Relaxed crystal structures

PdSiO3 (R-3), relaxed in r2SCAN:
{"group": "R-3", "cell": {"a": 14.75, "c": 7.931}, "sites": [["Pd", "18f", 0.4055, 0.3956, 0.0491], ["Si", "18f", 0.1695, 0.2202, 0.0292], ["O", "18f", 0.0619, 0.1812, 0.9247], ["O", "18f", 0.2716, 0.3036, 0.9191], ["O", "18f", 0.1645, 0.2811, 0.196]]}

RuBO3 (R-3c), relaxed in r2SCAN:
{"group": "R-3c", "cell": {"a": 4.661, "c": 14.63}, "sites": [["Ru", "6b", 0, 0, 0], ["B", "6a", 0, 0, 0.25], ["O", "18e", 0.2953, 0, 0.25]]}

ZnPtO3 (R-3), relaxed in r2SCAN:
{"group": "R-3", "cell": {"a": 5.227, "c": 13.753}, "sites": [["Zn", "6c", 0, 0, 0.3703], ["Pt", "6c", 0, 0, 0.1591], ["O", "18f", 0.3125, 0.0128, 0.2476]]}

RhBO3 (Pnma), relaxed in r2SCAN:
{"group": "Pnma", "cell": {"a": 5.755, "b": 7.293, "c": 4.454}, "sites": [["Rh", "4b", 0, 0, 0.5], ["B", "4c", 0.129, 0.25, 0.0046], ["O", "4c", 0.0444, 0.25, 0.2921], ["O", "8d", 0.1792, 0.0863, 0.8655]]}

RhBO3 (P-62c), relaxed in r2SCAN:
{"group": "P-62c", "cell": {"a": 4.662, "c": 10.157}, "sites": [["Rh", "4f", "1/3", "2/3", 0.1142], ["B", "2a", 0, 0, 0], ["B", "2d", "2/3", "1/3", 0.25], ["O", "6g", 0.2926, 0, 0], ["O", "6h", 0.3866, 0.3666, 0.25]]}
